Relaxed structures from a DFT study of gaseous Sn(acac); name: (acetylacetonato)tin

They can include metastable forms and fragments. An ion may have rearranged or come apart. Learned potentials proposed many of the starting structures.

The neutral form of Sn(acac) (5 C, 7 H, 2 O and 1 Sn atoms, doublet), relaxed in ωB97X-D3(BJ):
15
pbc="F F F"
Sn 3.055 0.868 0.165
C -0.502 -0.583 2.445
C 0.3 -0.135 1.248
O 1.51 0.175 1.501
C -0.313 -0.09 -0.017
C 0.308 0.307 -1.216
C -0.486 0.302 -2.498
O 1.519 0.684 -1.337
H -0.005 -1.453 2.901
H -1.537 -0.843 2.186
H -0.501 0.223 3.195
H -1.359 -0.388 -0.074
H -1.523 -0.027 -2.352
H -0.478 1.318 -2.924
H 0.013 -0.359 -3.223

The cation of Sn(acac) (5 C, 7 H, 2 O and 1 Sn atoms, charge +1, singlet), relaxed in ωB97X-D3(BJ):
15
pbc="F F F"
Sn 2.943 0.845 0.153
C -0.475 -0.58 2.457
C 0.27 -0.142 1.239
O 1.513 0.188 1.447
C -0.345 -0.099 -0.018
C 0.271 0.297 -1.211
C -0.472 0.309 -2.506
O 1.514 0.681 -1.289
H 0.044 -1.445 2.9
H -1.516 -0.845 2.236
H -0.446 0.229 3.203
H -1.391 -0.399 -0.072
H -1.512 -0.018 -2.392
H -0.445 1.327 -2.925
H 0.049 -0.347 -3.222

The anion of Sn(acac) (5 C, 7 H, 2 O and 1 Sn atoms, charge -1, triplet), relaxed in ωB97X-D3(BJ):
15
pbc="F F F"
Sn -2.973 0.436 -0.093
C 0.276 -1 2.365
C -0.374 -0.276 1.215
O -1.628 0.131 1.472
C 0.291 -0.079 -0.004
C -0.173 0.592 -1.146
C 0.68 0.744 -2.378
O -1.395 1.136 -1.264
H -0.294 -1.913 2.627
H 0.288 -0.365 3.271
H 1.313 -1.293 2.132
H 1.306 -0.485 -0.067
H 0.206 0.249 -3.247
H 1.685 0.313 -2.237
H 0.793 1.812 -2.646
